Relaxed surfaces of CaOs2 (P63/mmc)

Miller indices refer to the conventional cell with roughly a = 5.3 Å, c = 8.9 Å. A slab's termination, or an adsorbate's site, needn't be the most stable one. Unless it was free, the lattice is the bulk crystal's, which may come from another functional.

A (0001) slab (8 Ca and 16 Os atoms), relaxed in RPBE:
24
Lattice="5.371 0 0 0 9.3028 0 0 0 23.8072" pbc="T T F"
Ca 2.685 7.56 7.901
Ca 0 3.261 8.03
Os 0 9.262 7.952
Os 1.46 0.909 9.597
Os 3.911 0.909 9.597
Os 0 7.494 9.594
Os 2.685 3.182 9.807
Os 1.36 5.406 9.814
Os 4.011 5.406 9.814
Ca 0 3.116 11.346
Ca 2.685 7.758 11.276
Os 0 0.017 11.621
Os 2.685 4.635 12.186
Ca 2.685 1.535 12.461
Ca 0 6.196 12.531
Os 0 1.469 14
Os 1.326 8.548 13.994
Os 4.045 8.548 13.994
Os 1.226 3.742 14.21
Os 4.145 3.742 14.21
Os 2.685 6.46 14.213
Ca 2.685 1.391 15.777
Os 2.685 4.692 15.855
Ca 0 6.394 15.906

A (0001) slab with N added as an adsorbate (16 Ca, 1 N and 32 Os atoms), relaxed in RPBE with the first 26 atoms held:
49
Lattice="5.371 9.3028 0 -5.371 9.3028 0 0 0 23.8072" pbc="T T F"
Ca -2.685 7.56 6.651
Ca 2.685 7.56 6.651
Os 0 9.262 6.702
Os 0 18.564 6.702
Ca 0 3.261 6.78
Ca 0 12.564 6.78
Os 0 7.494 8.344
Os -3.911 10.212 8.347
Os -1.46 10.212 8.347
Os 1.46 10.212 8.347
Os 3.911 10.212 8.347
Os 0 16.797 8.344
Os -1.36 5.406 8.564
Os 1.36 5.406 8.564
Os -2.685 12.485 8.557
Os 2.685 12.485 8.557
Os -1.36 14.709 8.564
Os 1.36 14.709 8.564
Ca -2.685 7.758 10.026
Ca 2.685 7.758 10.026
Ca 0 3.116 10.096
Ca 0 12.419 10.096
Os 0 0.017 10.371
Os 0 9.319 10.371
Os -2.685 13.938 10.936
Os 2.685 13.938 10.936
Ca -2.695 10.837 11.233
Ca 2.647 10.842 11.237
Ca 0.008 6.169 11.275
Ca 0.02 15.519 11.303
Os -4.077 8.544 12.748
Os -1.112 8.567 12.679
Os -0.068 1.482 12.775
Os 1.398 8.469 12.763
Os 4.042 8.555 12.792
Os -0.068 10.883 12.808
Os 1.304 3.833 12.937
Os 2.728 6.338 12.91
Os -1.197 13.09 12.941
Os 1.295 13.15 12.947
Os -1.169 3.719 12.989
Os -2.665 6.576 12.985
Ca -2.732 10.75 14.526
Os -2.612 4.766 14.596
Ca 2.582 10.739 14.551
Ca 0.128 6.312 14.688
Os -2.516 14.04 14.838
Ca -0.006 15.714 14.857
N -1.749 14.641 16.279

A (0001) slab with N added as an adsorbate (16 Ca, 1 N and 32 Os atoms), relaxed in RPBE with the first 26 atoms held:
49
Lattice="5.371 9.3028 0 -5.371 9.3028 0 0 0 23.8072" pbc="T T F"
Ca -2.685 7.56 6.651
Ca 2.685 7.56 6.651
Os 0 9.262 6.702
Os 0 18.564 6.702
Ca 0 3.261 6.78
Ca 0 12.564 6.78
Os 0 7.494 8.344
Os -3.911 10.212 8.347
Os -1.46 10.212 8.347
Os 1.46 10.212 8.347
Os 3.911 10.212 8.347
Os 0 16.797 8.344
Os -1.36 5.406 8.564
Os 1.36 5.406 8.564
Os -2.685 12.485 8.557
Os 2.685 12.485 8.557
Os -1.36 14.709 8.564
Os 1.36 14.709 8.564
Ca -2.685 7.758 10.026
Ca 2.685 7.758 10.026
Ca 0 3.116 10.096
Ca 0 12.419 10.096
Os 0 0.017 10.371
Os 0 9.319 10.371
Os -2.685 13.938 10.936
Os 2.685 13.938 10.936
Ca -2.658 10.85 11.218
Ca 2.658 10.85 11.218
Ca 0 6.191 11.287
Ca 0 15.518 11.272
Os -1.361 8.531 12.681
Os 1.362 8.531 12.681
Os 0 1.448 12.755
Os -4.04 8.556 12.75
Os 4.04 8.556 12.75
Os 0 10.909 12.816
Os -2.728 6.462 12.943
Os 2.728 6.461 12.944
Os -1.219 3.73 12.96
Os 1.22 3.73 12.96
Os -1.231 13.134 12.964
Os 1.231 13.135 12.964
N 0 9.215 14.026
Ca -2.605 10.701 14.525
Ca 2.605 10.701 14.525
Os -2.624 4.717 14.62
Os 2.625 4.717 14.62
Ca 0 6.645 14.655
Ca 0 15.679 14.663

A (0001) slab with O added as an adsorbate (16 Ca, 1 O and 32 Os atoms), relaxed in RPBE with the first 26 atoms held:
49
Lattice="5.371 9.3028 0 -5.371 9.3028 0 0 0 23.8072" pbc="T T F"
Ca -2.685 7.56 6.651
Ca 2.685 7.56 6.651
Os 0 9.262 6.702
Os 0 18.564 6.702
Ca 0 3.261 6.78
Ca 0 12.564 6.78
Os 0 7.494 8.344
Os -3.911 10.212 8.347
Os -1.46 10.212 8.347
Os 1.46 10.212 8.347
Os 3.911 10.212 8.347
Os 0 16.797 8.344
Os -1.36 5.406 8.564
Os 1.36 5.406 8.564
Os -2.685 12.485 8.557
Os 2.685 12.485 8.557
Os -1.36 14.709 8.564
Os 1.36 14.709 8.564
Ca -2.685 7.758 10.026
Ca 2.685 7.758 10.026
Ca 0 3.116 10.096
Ca 0 12.419 10.096
Os 0 0.017 10.371
Os 0 9.319 10.371
Os -2.685 13.938 10.936
Os 2.685 13.938 10.936
Ca 2.685 10.848 11.221
Ca -2.685 10.854 11.229
Ca 0.009 6.203 11.291
Ca -0.009 15.506 11.291
Os -4.131 8.581 12.696
Os -1.24 8.581 12.696
Os -0.034 1.536 12.8
Os 1.391 8.562 12.781
Os 3.98 8.562 12.781
Os 0.034 10.839 12.8
Os 2.685 6.344 12.943
Os -1.229 3.763 12.958
Os 1.274 3.822 12.953
Os -2.685 6.571 12.955
Os -1.274 13.125 12.953
Os 1.229 13.065 12.958
Ca -2.685 10.723 14.5
Os -2.685 4.788 14.571
Ca 2.685 10.77 14.578
Ca 0.057 6.389 14.688
Ca -0.057 15.692 14.688
Os 2.685 4.696 14.82
O 2.685 5.163 16.542

A (0001) slab (16 Ca and 32 Os atoms), relaxed in RPBE with the first 26 atoms held:
48
Lattice="5.371 9.3028 0 -5.371 9.3028 0 0 0 23.8072" pbc="T T F"
Ca -2.685 7.56 6.651
Ca 2.685 7.56 6.651
Os 0 9.262 6.702
Os 0 18.564 6.702
Ca 0 3.261 6.78
Ca 0 12.564 6.78
Os 0 7.494 8.344
Os -3.911 10.212 8.347
Os -1.46 10.212 8.347
Os 1.46 10.212 8.347
Os 3.911 10.212 8.347
Os 0 16.797 8.344
Os -1.36 5.406 8.564
Os 1.36 5.406 8.564
Os -2.685 12.485 8.557
Os 2.685 12.485 8.557
Os -1.36 14.709 8.564
Os 1.36 14.709 8.564
Ca -2.685 7.758 10.026
Ca 2.685 7.758 10.026
Ca 0 3.116 10.096
Ca 0 12.419 10.096
Os 0 0.017 10.371
Os 0 9.319 10.371
Os -2.685 13.938 10.936
Os 2.685 13.938 10.936
Ca -2.685 10.837 11.212
Ca 2.685 10.841 11.212
Ca 0.001 6.196 11.282
Ca -0.001 15.499 11.282
Os -4.054 8.547 12.74
Os -1.317 8.547 12.74
Os 1.333 8.554 12.744
Os 4.038 8.554 12.744
Os -0.001 1.472 12.755
Os 0.001 10.775 12.755
Os -1.228 3.749 12.958
Os 1.224 3.742 12.959
Os -2.685 6.474 12.966
Os 2.685 6.455 12.962
Os -1.224 13.045 12.959
Os 1.228 13.052 12.958
Ca -2.685 10.69 14.524
Ca 2.685 10.706 14.533
Os -2.685 4.703 14.605
Os 2.685 4.693 14.604
Ca 0.005 6.399 14.657
Ca -0.005 15.702 14.657
